Relaxed structures: I4/mcm Mo5Si3(110) on R3m GeTe(11-20)

3 cells of Mo5Si3(110) on 4 of GeTe(11-20), with [1-1-1] along [1-100]; the film is strained by +3.9% and −0.1% in the plane and −1.1% along its normal. The learned potential PET-MAD placed the film on the substrate, for up to three pairs of terminations. DFT then relaxed up to 6 Å on each side of the interface, with the rest of the substrate held and the rest of the film rigid, and the same atoms of each slab alone.

The interface (44 Ge, 60 Mo, 36 Si and 44 Te atoms), relaxed in r2SCAN+rVV10:
184
Lattice="-4.0385 6.0019 0 -13.2395 -6.0019 0 0 0 50.4" pbc="T T F"
Te -13.454 -3.241 7.45
Te -9.135 -3.241 7.45
Te -8.854 2.761 7.45
Te -4.534 2.761 7.45
Ge -13.258 0.068 7.719
Ge -8.939 0.068 7.719
Ge -4.619 0.068 7.719
Ge -0.3 0.068 7.719
Ge -11.16 -3.065 9.33
Ge -6.84 -3.065 9.33
Ge -6.559 2.937 9.33
Ge -2.24 2.937 9.33
Te -15.475 -0.219 9.524
Te -11.156 -0.219 9.524
Te -6.836 -0.219 9.524
Te -2.517 -0.219 9.524
Te -13.417 -3.207 11.717
Te -9.098 -3.207 11.717
Te -8.817 2.795 11.717
Te -4.497 2.795 11.717
Ge -13.045 0.078 11.796
Ge -8.726 0.078 11.796
Ge -4.406 0.078 11.796
Ge -0.087 0.078 11.796
Ge -10.958 -3.014 13.78
Te -15.426 -0.207 13.78
Te -11.106 -0.207 13.78
Te -6.787 -0.207 13.78
Te -2.467 -0.207 13.78
Ge -10.677 2.988 13.78
Ge -6.358 2.988 13.78
Ge -2.038 2.988 13.78
Te -13.407 -3.208 15.869
Te -9.087 -3.208 15.869
Ge -12.977 -0.013 15.869
Ge -8.658 -0.013 15.869
Ge -4.338 -0.013 15.869
Te -8.806 2.794 15.869
Te -4.487 2.794 15.869
Ge -4.057 5.989 15.869
Ge -10.958 -3.014 17.957
Te -15.426 -0.207 17.957
Te -11.106 -0.207 17.957
Te -6.787 -0.207 17.957
Te -2.467 -0.207 17.957
Ge -10.677 2.988 17.957
Ge -6.358 2.988 17.957
Ge -2.038 2.988 17.957
Te -13.407 -3.208 20.045
Te -9.087 -3.208 20.045
Ge -12.977 -0.013 20.045
Ge -8.658 -0.013 20.045
Ge -4.338 -0.013 20.045
Te -8.806 2.794 20.045
Te -4.487 2.794 20.045
Ge -4.057 5.989 20.045
Ge -10.958 -3.014 22.133
Te -15.426 -0.207 22.133
Te -11.106 -0.207 22.133
Te -6.787 -0.207 22.133
Te -2.467 -0.207 22.133
Ge -10.677 2.988 22.133
Ge -6.358 2.988 22.133
Ge -2.038 2.988 22.133
Te -8.814 2.808 24.197
Ge -4.176 5.933 24.247
Te -13.367 -3.222 24.27
Te -9.05 -3.186 24.341
Ge -12.892 -0.065 24.309
Ge -8.715 -0.04 24.335
Te -4.468 2.794 24.257
Ge -4.434 -0.067 24.406
Ge -6.749 -2.894 26.125
Te -15.313 -0.285 26.1
Ge -6.49 3.028 26.124
Ge -2.1 2.945 26.188
Ge -10.996 -2.891 26.325
Te -11.091 -0.178 26.349
Te -6.765 -0.173 26.293
Te -2.481 -0.219 26.384
Te -4.642 3.017 28.212
Te -8.983 -3.021 28.486
Ge -16.339 -0.374 28.517
Te -13.847 -3.038 29.018
Ge -8.425 0.141 28.962
Te -8.951 3.174 29.02
Ge -12.142 -0.663 29.359
Ge -3.169 -0.402 29.363
Mo -14.567 -0.679 30.448
Si -6.597 0.485 30.39
Mo -6.409 3.282 30.398
Mo -12.676 -5.007 30.529
Si -10.297 -3.991 30.483
Mo -7.204 -2.209 30.516
Mo -9.913 -1.208 30.471
Mo -4.287 1.554 30.497
Si -3.881 4.293 30.651
Mo -8.833 1.652 31.412
Mo -12.142 -2.447 31.48
Mo -4.932 -1.137 31.455
Mo -1.81 -0.29 31.545
Mo -12.159 0.8 31.52
Mo -1.968 2.84 31.496
Mo -9.333 -2.74 32.662
Mo -7.646 -0.77 32.651
Si -10.229 -0.271 32.738
Si -10.73 2.793 32.699
Si -13.407 -4.404 32.832
Si -13.781 -1.078 32.792
Si -3.596 0.928 32.819
Mo -6.205 1.256 32.774
Si -7.269 3.571 32.772
Mo -10.779 -4.757 32.864
Mo -16.373 -0.737 32.881
Mo -4.651 3.264 32.864
Mo -12.032 -2.355 34.107
Mo -4.937 -1.126 34.112
Mo -1.815 -0.346 34.125
Mo -12.091 0.833 34.093
Mo -8.921 1.678 34.099
Mo -1.933 2.838 34.133
Si -9.977 -3.682 35.023
Si -6.986 0.218 34.997
Mo -7.368 -2.564 35.072
Mo -9.612 -0.932 35.091
Si -3.887 4.25 35.078
Mo -12.686 -4.948 35.178
Mo -14.439 -0.551 35.167
Mo -4.317 1.442 35.164
Mo -6.545 3.063 35.152
Si -13.574 -2.746 36.148
Si -12.04 -0.746 36.142
Si -3.402 -0.746 36.148
Si -10.507 1.255 36.148
Si -1.867 1.255 36.142
Si -8.973 3.256 36.142
Mo -11.14 -2.953 37.141
Mo -5.838 -0.543 37.142
Mo -8.073 1.049 37.141
Mo -12.944 1.457 37.142
Mo -2.772 3.458 37.142
Mo -5.006 5.05 37.141
Si -8.487 -1.75 37.263
Si -15.593 0.251 37.263
Si -5.42 2.251 37.263
Mo -13.517 -4.345 38.16
Mo -13.629 -1.154 38.16
Mo -10.45 -0.344 38.16
Mo -3.456 0.847 38.16
Mo -10.562 2.847 38.16
Mo -7.383 3.658 38.16
Mo -10.786 -4.753 39.497
Mo -9.258 -2.748 39.495
Si -11.896 -2.403 39.512
Si -5.083 -1.1 39.513
Mo -7.719 -0.752 39.497
Mo -16.363 -0.748 39.495
Si -1.724 -0.403 39.512
Si -12.188 0.9 39.513
Mo -6.191 1.253 39.495
Si -8.829 1.598 39.512
Si -2.016 2.901 39.513
Mo -4.652 3.249 39.497
Mo -13.482 -4.364 40.875
Mo -13.665 -1.133 40.881
Mo -10.415 -0.363 40.875
Mo -3.492 0.868 40.881
Mo -10.598 2.869 40.881
Mo -7.348 3.638 40.875
Mo -11.132 -2.968 41.847
Si -8.489 -1.75 41.843
Mo -5.842 -0.528 41.849
Si -15.595 0.25 41.843
Mo -8.065 1.034 41.847
Mo -12.948 1.472 41.849
Si -5.423 2.251 41.843
Mo -2.775 3.473 41.849
Mo -4.998 5.035 41.847
Si -12.038 -0.749 42.831
Si -1.865 1.251 42.831
Si -8.971 3.252 42.831
Si -13.573 -2.75 42.854
Si -3.401 -0.749 42.854
Si -10.506 1.251 42.854

The strained slab of I4/mcm Mo5Si3(110) alone (60 Mo and 36 Si atoms), relaxed in r2SCAN+rVV10:
96
Lattice="-4.0385 6.0019 0 -13.2395 -6.0019 0 0 0 25.6" pbc="T T F"
Si -9.986 -3.733 6.542
Si -6.919 0.268 6.542
Si -3.852 4.27 6.542
Mo -12.48 -5.021 6.749
Mo -9.414 -1.02 6.749
Mo -6.347 2.981 6.749
Mo -7.496 -2.441 6.751
Mo -14.601 -0.44 6.75
Mo -4.428 1.56 6.75
Mo -15.15 -3.095 7.693
Mo -11.927 -2.37 7.693
Mo -4.977 -1.094 7.693
Mo -1.754 -0.37 7.693
Mo -12.082 0.906 7.693
Mo -8.86 1.631 7.693
Si -13.369 -4.373 8.93
Si -13.707 -1.092 8.928
Si -10.301 -0.372 8.93
Si -3.535 0.909 8.928
Si -10.64 2.909 8.928
Si -7.235 3.629 8.93
Mo -10.72 -4.741 8.972
Mo -9.252 -2.725 8.972
Mo -16.357 -0.725 8.972
Mo -7.653 -0.739 8.972
Mo -6.185 1.276 8.972
Mo -4.586 3.262 8.972
Mo -15.105 -3.135 10.26
Mo -11.973 -2.329 10.261
Mo -4.933 -1.134 10.26
Mo -1.8 -0.329 10.261
Mo -12.038 0.867 10.26
Mo -8.905 1.672 10.261
Si -9.987 -3.733 11.217
Si -6.92 0.269 11.217
Si -3.853 4.27 11.217
Mo -12.659 -4.923 11.299
Mo -7.315 -2.541 11.297
Mo -9.592 -0.922 11.299
Mo -14.421 -0.54 11.297
Mo -4.248 1.46 11.297
Mo -6.525 3.08 11.299
Si -13.54 -2.73 12.318
Si -12.005 -0.73 12.311
Si -3.367 -0.73 12.318
Si -10.473 1.271 12.318
Si -1.833 1.271 12.311
Si -8.938 3.272 12.311
Mo -11.105 -2.937 13.31
Mo -5.804 -0.527 13.312
Mo -8.039 1.064 13.31
Mo -12.91 1.473 13.312
Mo -2.737 3.474 13.312
Mo -4.971 5.066 13.31
Si -8.453 -1.734 13.433
Si -15.558 0.267 13.433
Si -5.386 2.267 13.433
Mo -13.483 -4.329 14.33
Mo -13.594 -1.138 14.329
Mo -10.416 -0.328 14.33
Mo -3.422 0.862 14.329
Mo -10.527 2.863 14.329
Mo -7.349 3.674 14.33
Mo -10.751 -4.738 15.666
Mo -9.223 -2.732 15.665
Si -11.862 -2.387 15.682
Si -5.048 -1.084 15.682
Mo -16.329 -0.732 15.665
Mo -7.685 -0.736 15.666
Si -1.69 -0.387 15.682
Si -12.154 0.916 15.682
Mo -6.156 1.269 15.665
Si -8.795 1.614 15.682
Si -1.982 2.917 15.682
Mo -4.618 3.265 15.666
Mo -13.447 -4.348 17.045
Mo -10.38 -0.347 17.045
Mo -7.314 3.654 17.045
Mo -13.63 -1.117 17.051
Mo -3.458 0.884 17.051
Mo -10.563 2.885 17.051
Mo -11.097 -2.952 18.017
Si -8.455 -1.734 18.013
Mo -5.808 -0.513 18.019
Si -15.561 0.266 18.013
Mo -8.03 1.049 18.017
Mo -12.913 1.488 18.019
Si -5.388 2.267 18.013
Mo -2.741 3.489 18.019
Mo -4.963 5.051 18.017
Si -13.539 -2.734 19.024
Si -12.003 -0.733 19
Si -3.366 -0.733 19.024
Si -10.472 1.267 19.024
Si -1.831 1.267 19
Si -8.937 3.268 19

The interface (44 Ge, 60 Mo, 36 Si and 44 Te atoms), relaxed in r2SCAN+rVV10:
184
Lattice="-4.0385 6.0019 0 -13.2395 -6.0019 0 0 0 50.4" pbc="T T F"
Te -13.454 -3.241 7.288
Te -9.135 -3.241 7.288
Te -8.854 2.761 7.288
Te -4.534 2.761 7.288
Ge -13.258 0.068 7.557
Ge -8.939 0.068 7.557
Ge -4.619 0.068 7.557
Ge -0.3 0.068 7.557
Ge -11.16 -3.065 9.168
Ge -6.84 -3.065 9.168
Ge -6.559 2.937 9.168
Ge -2.24 2.937 9.168
Te -15.475 -0.219 9.361
Te -11.156 -0.219 9.361
Te -6.836 -0.219 9.361
Te -2.517 -0.219 9.361
Te -13.417 -3.207 11.555
Te -9.098 -3.207 11.555
Ge -13.045 0.078 11.633
Ge -8.726 0.078 11.633
Ge -4.406 0.078 11.633
Ge -0.087 0.078 11.633
Te -8.817 2.795 11.555
Te -4.497 2.795 11.555
Ge -10.958 -3.014 13.618
Te -15.426 -0.207 13.618
Te -11.106 -0.207 13.618
Te -6.787 -0.207 13.618
Te -2.467 -0.207 13.618
Ge -10.677 2.988 13.618
Ge -6.358 2.988 13.618
Ge -2.038 2.988 13.618
Te -13.407 -3.208 15.706
Te -9.087 -3.208 15.706
Ge -12.977 -0.013 15.706
Ge -8.658 -0.013 15.706
Ge -4.338 -0.013 15.706
Te -8.806 2.794 15.706
Te -4.487 2.794 15.706
Ge -4.057 5.989 15.706
Ge -10.958 -3.014 17.795
Te -15.426 -0.207 17.795
Te -11.106 -0.207 17.795
Te -6.787 -0.207 17.795
Te -2.467 -0.207 17.795
Ge -10.677 2.988 17.795
Ge -6.358 2.988 17.795
Ge -2.038 2.988 17.795
Te -13.407 -3.208 19.883
Te -9.087 -3.208 19.883
Ge -12.977 -0.013 19.883
Ge -8.658 -0.013 19.883
Ge -4.338 -0.013 19.883
Te -8.806 2.794 19.883
Te -4.487 2.794 19.883
Ge -4.057 5.989 19.883
Ge -10.958 -3.014 21.971
Te -15.426 -0.207 21.971
Te -11.106 -0.207 21.971
Te -6.787 -0.207 21.971
Te -2.467 -0.207 21.971
Ge -10.677 2.988 21.971
Ge -6.358 2.988 21.971
Ge -2.038 2.988 21.971
Ge -4.577 0.048 23.983
Ge -0.154 0.008 24.02
Te -4.463 2.811 23.986
Te -13.456 -3.183 24.058
Te -9.081 -3.213 24.119
Ge -12.923 -0.062 24.11
Te -8.835 2.805 24.103
Ge -8.821 -0.011 24.22
Ge -11.17 -2.976 26.029
Ge -6.768 -2.883 26.055
Te -15.489 -0.213 26.103
Te -6.834 -0.138 26.122
Te -2.481 -0.104 26.123
Te -11.069 -0.219 26.151
Ge -2.353 2.989 26.291
Ge -6.343 3.141 26.291
Ge -0.314 0.262 27.651
Te -8.574 3.245 28.109
Te -9.319 -3.296 28.152
Te -13.624 -3.17 28.26
Te -4.408 2.842 28.3
Ge -5.247 0.027 28.749
Ge -13.045 -0.069 28.76
Ge -9.115 -0.103 29.759
Si -10.707 -2.138 30.014
Si -0.474 -0.183 30.006
Si -7.538 1.916 30.025
Mo -9.541 -4.215 30.923
Mo -14.547 -3.876 30.897
Si -7.085 -3.083 30.933
Mo -4.637 -1.969 30.911
Si -14.335 -1.079 30.864
Mo -6.715 -0.287 30.882
Mo -11.509 0.086 30.87
Si -3.909 0.875 30.91
Mo -3.658 3.636 30.945
Mo -12.302 -2.546 31.888
Mo -9.026 -1.677 31.942
Mo -2.064 -0.571 31.903
Mo -16.172 0.37 31.896
Mo -9.219 1.483 31.931
Mo -5.945 2.33 31.908
Si -13.936 -4.481 33.231
Si -10.489 -3.78 33.217
Mo -14.95 -2.106 33.213
Si -10.843 -0.445 33.224
Mo -13.453 -0.116 33.177
Mo -4.785 -0.093 33.193
Si -7.401 0.241 33.228
Mo -11.888 1.904 33.246
Mo -3.288 1.898 33.233
Si -7.761 3.573 33.209
Si -4.312 4.273 33.24
Mo -6.351 -2.11 33.255
Mo -12.228 -2.514 34.535
Mo -6.017 2.31 34.535
Mo -9.086 -1.696 34.582
Mo -2.069 -0.5 34.562
Mo -16.174 0.295 34.554
Mo -9.15 1.489 34.58
Si -7.1 -3.107 35.482
Si -14.185 -1.089 35.456
Si -4.06 0.88 35.464
Mo -9.749 -4.311 35.595
Mo -14.62 -3.899 35.592
Mo -4.448 -1.899 35.592
Mo -6.682 -0.31 35.595
Mo -11.553 0.102 35.592
Mo -3.615 3.691 35.595
Si -12.185 -4.104 36.585
Si -10.652 -2.103 36.592
Si -9.118 -0.103 36.585
Si -0.48 -0.102 36.592
Si -7.585 1.898 36.592
Si -6.051 3.899 36.585
Mo -8.218 -2.31 37.584
Mo -13.089 -1.901 37.586
Mo -15.323 -0.309 37.584
Mo -2.917 0.1 37.586
Mo -5.151 1.692 37.584
Mo -10.022 2.1 37.586
Si -5.565 -1.107 37.707
Si -12.671 0.894 37.707
Si -2.498 2.894 37.707
Mo -13.771 -4.51 38.617
Mo -10.599 -3.705 38.617
Mo -10.704 -0.508 38.617
Mo -7.532 0.296 38.617
Mo -7.637 3.493 38.617
Mo -4.465 4.298 38.617
Si -12.355 -2.489 39.937
Mo -14.966 -2.125 39.942
Mo -6.337 -2.087 39.941
Si -8.948 -1.726 39.936
Si -2.183 -0.489 39.937
Mo -13.443 -0.086 39.941
Mo -4.793 -0.125 39.942
Si -16.053 0.274 39.936
Si -9.288 1.512 39.937
Mo -11.899 1.876 39.942
Mo -3.271 1.914 39.941
Si -5.881 2.275 39.936
Mo -13.878 -4.624 41.334
Mo -10.488 -3.586 41.336
Mo -10.811 -0.622 41.334
Mo -7.421 0.416 41.336
Mo -7.744 3.379 41.334
Mo -4.354 4.417 41.336
Mo -8.167 -2.301 42.207
Mo -13.137 -1.904 42.207
Mo -15.272 -0.301 42.207
Mo -2.965 0.097 42.207
Mo -5.1 1.7 42.207
Mo -10.07 2.098 42.207
Si -5.568 -1.112 42.275
Si -12.674 0.889 42.275
Si -2.502 2.889 42.275
Si -12.184 -4.102 43.091
Si -9.117 -0.1 43.091
Si -6.05 3.901 43.091

The strained slab of I4/mcm Mo5Si3(110) alone (60 Mo and 36 Si atoms), relaxed in r2SCAN+rVV10:
96
Lattice="-4.0385 6.0019 0 -13.2395 -6.0019 0 0 0 26.88" pbc="T T F"
Si -10.681 -2.098 6.917
Si -0.509 -0.097 6.917
Si -7.614 1.904 6.917
Si -7.129 -3.098 7.683
Si -14.235 -1.097 7.683
Si -4.062 0.904 7.683
Mo -9.745 -4.277 7.857
Mo -4.513 -1.919 7.856
Mo -6.678 -0.275 7.857
Mo -11.618 0.081 7.856
Mo -1.446 2.082 7.856
Mo -3.611 3.726 7.857
Mo -12.333 -2.621 8.733
Mo -9.029 -1.573 8.733
Mo -2.161 -0.62 8.733
Mo -16.135 0.428 8.733
Mo -9.266 1.38 8.733
Mo -5.962 2.428 8.733
Si -13.951 -4.479 10.103
Si -10.479 -3.717 10.104
Mo -14.983 -2.079 10.064
Mo -6.381 -2.117 10.064
Si -10.884 -0.478 10.103
Mo -13.486 -0.116 10.064
Mo -4.81 -0.078 10.064
Si -7.412 0.284 10.104
Mo -11.916 1.923 10.064
Mo -3.314 1.884 10.064
Si -7.817 3.523 10.103
Si -4.345 4.285 10.104
Mo -12.259 -2.501 11.402
Mo -9.105 -1.693 11.403
Mo -2.086 -0.5 11.402
Mo -16.21 0.307 11.403
Mo -9.192 1.5 11.402
Mo -6.038 2.308 11.403
Si -7.13 -3.098 12.324
Si -14.235 -1.097 12.324
Si -4.063 0.903 12.324
Mo -9.78 -4.304 12.443
Mo -14.65 -3.892 12.44
Mo -4.478 -1.891 12.44
Mo -6.712 -0.303 12.443
Mo -11.583 0.109 12.44
Mo -3.646 3.698 12.443
Si -12.215 -4.097 13.434
Si -10.682 -2.096 13.44
Si -9.148 -0.095 13.434
Si -0.51 -0.095 13.44
Si -7.615 1.905 13.44
Si -6.081 3.906 13.434
Mo -8.248 -2.302 14.433
Mo -13.119 -1.894 14.434
Mo -15.354 -0.302 14.433
Mo -2.947 0.107 14.434
Mo -5.181 1.699 14.433
Mo -10.052 2.108 14.434
Si -5.595 -1.099 14.555
Si -12.701 0.901 14.555
Si -2.528 2.902 14.555
Mo -13.801 -4.502 15.465
Mo -10.629 -3.698 15.465
Mo -10.734 -0.501 15.465
Mo -7.562 0.304 15.465
Mo -7.667 3.5 15.465
Mo -4.495 4.305 15.465
Si -12.385 -2.482 16.785
Mo -14.996 -2.118 16.791
Mo -6.368 -2.08 16.789
Si -8.978 -1.719 16.785
Si -2.213 -0.482 16.785
Mo -13.473 -0.079 16.789
Mo -4.823 -0.117 16.791
Si -16.083 0.282 16.785
Si -9.318 1.519 16.785
Mo -11.929 1.883 16.791
Mo -3.301 1.922 16.789
Si -5.911 2.283 16.785
Mo -13.908 -4.616 18.183
Mo -10.519 -3.578 18.185
Mo -10.841 -0.615 18.183
Mo -7.452 0.423 18.185
Mo -7.774 3.386 18.183
Mo -4.385 4.424 18.185
Mo -8.197 -2.294 19.055
Mo -13.167 -1.896 19.055
Si -5.599 -1.105 19.124
Mo -15.303 -0.293 19.055
Mo -2.995 0.104 19.055
Si -12.704 0.896 19.124
Mo -5.13 1.707 19.055
Mo -10.1 2.105 19.055
Si -2.532 2.897 19.124
Si -12.214 -4.094 19.939
Si -9.147 -0.093 19.939
Si -6.08 3.908 19.939

The interface (44 Ge, 60 Mo, 36 Si and 44 Te atoms), relaxed in r2SCAN+rVV10:
184
Lattice="-4.0385 6.0019 0 -13.2395 -6.0019 0 0 0 50.4" pbc="T T F"
Te -13.454 -3.241 7.471
Te -9.135 -3.241 7.471
Te -8.854 2.761 7.471
Te -4.534 2.761 7.471
Ge -13.258 0.068 7.74
Ge -8.939 0.068 7.74
Ge -4.619 0.068 7.74
Ge -0.3 0.068 7.74
Ge -11.16 -3.065 9.351
Ge -6.84 -3.065 9.351
Ge -6.559 2.937 9.351
Ge -2.24 2.937 9.351
Te -15.475 -0.219 9.544
Te -11.156 -0.219 9.544
Te -6.836 -0.219 9.544
Te -2.517 -0.219 9.544
Te -13.417 -3.207 11.737
Te -9.098 -3.207 11.737
Te -8.817 2.795 11.737
Te -4.497 2.795 11.737
Ge -13.045 0.078 11.816
Ge -8.726 0.078 11.816
Ge -4.406 0.078 11.816
Ge -0.087 0.078 11.816
Ge -10.958 -3.014 13.801
Te -15.426 -0.207 13.801
Te -11.106 -0.207 13.801
Te -6.787 -0.207 13.801
Te -2.467 -0.207 13.801
Ge -10.677 2.988 13.801
Ge -6.358 2.988 13.801
Ge -2.038 2.988 13.801
Te -13.407 -3.208 15.889
Te -9.087 -3.208 15.889
Ge -12.977 -0.013 15.889
Ge -8.658 -0.013 15.889
Ge -4.338 -0.013 15.889
Te -8.806 2.794 15.889
Te -4.487 2.794 15.889
Ge -4.057 5.989 15.889
Ge -10.958 -3.014 17.978
Te -15.426 -0.207 17.978
Te -11.106 -0.207 17.978
Te -6.787 -0.207 17.978
Te -2.467 -0.207 17.978
Ge -10.677 2.988 17.978
Ge -6.358 2.988 17.978
Ge -2.038 2.988 17.978
Te -13.407 -3.208 20.066
Te -9.087 -3.208 20.066
Ge -12.977 -0.013 20.066
Ge -8.658 -0.013 20.066
Ge -4.338 -0.013 20.066
Te -8.806 2.794 20.066
Te -4.487 2.794 20.066
Ge -4.057 5.989 20.066
Ge -10.958 -3.014 22.154
Te -15.426 -0.207 22.154
Te -11.106 -0.207 22.154
Te -6.787 -0.207 22.154
Te -2.467 -0.207 22.154
Ge -10.677 2.988 22.154
Ge -6.358 2.988 22.154
Ge -2.038 2.988 22.154
Te -9.123 -3.192 24.211
Ge -13.116 -0.022 24.346
Ge -8.652 -0.015 24.331
Te -8.813 2.824 24.33
Te -4.465 2.803 24.271
Te -13.351 -3.235 24.397
Ge -4.405 -0.029 24.375
Ge -4.046 5.893 24.426
Ge -11.092 -2.958 26.153
Ge -6.472 3.055 26.182
Ge -6.845 -2.881 26.263
Te -11.116 -0.17 26.303
Te -2.383 -0.216 26.272
Te -6.797 -0.141 26.347
Te -15.291 -0.238 26.388
Ge -2.032 2.965 26.456
Te -8.921 3.173 28.142
Ge -12.57 1.122 28.297
Te -13.198 -3.215 28.438
Ge -3.876 1.225 28.474
Te -9.658 -1.96 29.224
Ge -8.667 0.559 29.238
Ge -16.659 -0.119 29.25
Te -5.51 3.572 29.265
Si -11.195 1.71 30.338
Si -12.771 -0.202 30.398
Si -4.105 -0.203 30.445
Si -14.308 -2.165 30.468
Si -5.652 -2.218 30.51
Si -2.558 1.757 30.474
Mo -13.317 -4.411 31.376
Mo -8.06 -2.113 31.448
Si -7.549 0.839 31.421
Si -10.747 -3.314 31.494
Mo -10.325 -0.465 31.465
Mo -15.2 -0.052 31.452
Mo -4.988 1.993 31.527
Mo -7.2 3.637 31.491
Si -4.557 4.834 31.54
Mo -12.642 -1.842 32.417
Mo -12.778 1.375 32.425
Mo -9.575 2.131 32.442
Mo -5.706 -0.561 32.45
Mo -2.501 0.17 32.463
Mo -2.63 3.401 32.466
Mo -8.385 -0.239 33.742
Mo -11.462 -4.223 33.821
Si -14.067 -3.872 33.77
Si -7.315 -2.595 33.802
Mo -9.952 -2.232 33.785
Si -14.408 -0.553 33.794
Mo -17.05 -0.208 33.811
Si -11.017 0.141 33.811
Si -4.263 1.409 33.838
Mo -6.908 1.788 33.792
Mo -5.322 3.771 33.803
Si -7.976 4.137 33.818
Mo -12.683 -1.812 35.131
Mo -12.769 1.374 35.145
Mo -9.634 2.173 35.146
Mo -2.574 3.384 35.13
Mo -5.662 -0.629 35.154
Mo -2.497 0.188 35.157
Si -10.71 -3.222 36.041
Si -7.643 0.779 36.041
Si -4.576 4.78 36.041
Mo -13.359 -4.428 36.164
Mo -8.057 -2.016 36.161
Mo -10.292 -0.427 36.164
Mo -15.162 -0.015 36.161
Mo -4.99 1.986 36.161
Mo -7.225 3.574 36.164
Si -14.262 -2.22 37.16
Si -5.622 -2.22 37.154
Si -12.727 -0.22 37.154
Si -4.089 -0.22 37.16
Si -11.195 1.781 37.16
Si -2.555 1.781 37.154
Si -12.242 -5.224 38.24
Mo -9.585 -4.019 38.161
Mo -11.831 -2.422 38.157
Si -9.175 -1.223 38.24
Mo -1.659 -0.421 38.157
Mo -6.517 -0.018 38.161
Mo -8.764 1.579 38.157
Si -6.109 2.778 38.24
Mo -3.451 3.983 38.161
Mo -14.199 -3.815 39.197
Mo -7.215 -2.63 39.197
Mo -4.027 -1.814 39.197
Mo -14.32 -0.629 39.197
Mo -11.132 0.186 39.197
Mo -4.148 1.372 39.197
Mo -11.486 -4.232 40.501
Mo -9.931 -2.21 40.502
Si -12.565 -1.851 40.515
Si -5.785 -0.595 40.518
Mo -17.036 -0.21 40.502
Mo -8.419 -0.231 40.501
Si -2.392 0.15 40.515
Si -12.891 1.405 40.518
Mo -6.864 1.791 40.502
Si -9.498 2.15 40.515
Si -2.718 3.406 40.518
Mo -5.352 3.771 40.501
Mo -14.126 -3.827 41.806
Mo -7.285 -2.614 41.807
Mo -14.39 -0.614 41.807
Mo -11.059 0.174 41.806
Mo -4.218 1.387 41.807
Mo -7.992 4.175 41.806
Mo -9.761 -3.939 42.694
Mo -11.663 -2.503 42.693
Mo -1.49 -0.502 42.693
Mo -6.694 0.063 42.694
Mo -8.596 1.498 42.693
Mo -3.627 4.064 42.694
Si -12.242 -5.226 42.894
Si -9.175 -1.225 42.894
Si -6.108 2.777 42.894

The strained slab of I4/mcm Mo5Si3(110) alone (60 Mo and 36 Si atoms), relaxed in r2SCAN+rVV10:
96
Lattice="-4.0385 6.0019 0 -13.2395 -6.0019 0 0 0 25.6" pbc="T T F"
Si -14.245 -2.228 6.637
Si -4.072 -0.228 6.637
Si -11.178 1.773 6.637
Si -5.606 -2.229 6.664
Si -12.711 -0.228 6.664
Si -2.539 1.772 6.664
Si -10.691 -3.229 7.545
Si -7.624 0.772 7.545
Si -4.557 4.774 7.545
Mo -13.308 -4.449 7.603
Mo -8.076 -2.009 7.603
Mo -10.241 -0.448 7.603
Mo -15.182 -0.008 7.603
Mo -5.009 1.992 7.603
Mo -7.174 3.554 7.603
Mo -12.636 -1.865 8.611
Mo -5.681 -0.593 8.612
Mo -2.463 0.136 8.611
Mo -12.786 1.408 8.611
Mo -9.569 2.137 8.611
Mo -2.614 3.409 8.611
Mo -11.424 -4.225 9.921
Si -14.056 -3.884 9.923
Si -7.327 -2.574 9.922
Mo -9.959 -2.233 9.921
Si -14.432 -0.573 9.922
Mo -17.065 -0.233 9.921
Mo -8.357 -0.224 9.921
Si -10.989 0.117 9.923
Si -4.26 1.428 9.922
Mo -6.892 1.768 9.921
Mo -5.29 3.778 9.921
Si -7.922 4.118 9.923
Mo -12.684 -1.82 11.261
Mo -5.633 -0.636 11.261
Mo -2.511 0.181 11.261
Mo -12.738 1.365 11.261
Mo -9.617 2.182 11.261
Mo -2.566 3.365 11.261
Si -10.693 -3.229 12.172
Si -7.626 0.772 12.172
Si -4.559 4.773 12.172
Mo -13.342 -4.436 12.295
Mo -8.04 -2.023 12.292
Mo -10.275 -0.434 12.295
Mo -15.146 -0.022 12.292
Mo -4.973 1.979 12.292
Mo -7.208 3.567 12.295
Si -14.245 -2.227 13.292
Si -5.605 -2.227 13.286
Si -12.71 -0.227 13.286
Si -4.073 -0.227 13.292
Si -11.178 1.774 13.292
Si -2.538 1.774 13.286
Mo -9.568 -4.027 14.292
Mo -11.814 -2.429 14.289
Mo -1.642 -0.428 14.289
Mo -6.501 -0.025 14.292
Mo -8.747 1.572 14.289
Mo -3.434 3.976 14.292
Si -12.226 -5.231 14.371
Si -9.159 -1.23 14.371
Si -6.092 2.771 14.371
Mo -14.183 -3.822 15.328
Mo -7.198 -2.637 15.328
Mo -14.304 -0.636 15.328
Mo -11.116 0.179 15.328
Mo -4.131 1.365 15.328
Mo -8.049 4.18 15.328
Mo -11.469 -4.239 16.632
Mo -9.914 -2.217 16.633
Si -12.548 -1.858 16.646
Si -5.769 -0.603 16.649
Mo -17.019 -0.217 16.633
Mo -8.402 -0.238 16.632
Si -2.376 0.142 16.646
Si -12.874 1.398 16.649
Mo -6.847 1.784 16.633
Si -9.481 2.143 16.646
Si -2.702 3.399 16.649
Mo -5.335 3.764 16.632
Mo -14.109 -3.834 17.938
Mo -7.268 -2.622 17.938
Mo -14.374 -0.621 17.938
Mo -11.042 0.167 17.938
Mo -4.201 1.38 17.938
Mo -7.975 4.168 17.938
Mo -9.744 -3.946 18.825
Mo -11.646 -2.51 18.824
Mo -1.474 -0.509 18.824
Mo -6.677 0.056 18.825
Mo -8.579 1.491 18.824
Mo -3.61 4.057 18.825
Si -12.225 -5.233 19.025
Si -9.158 -1.232 19.025
Si -6.091 2.77 19.025
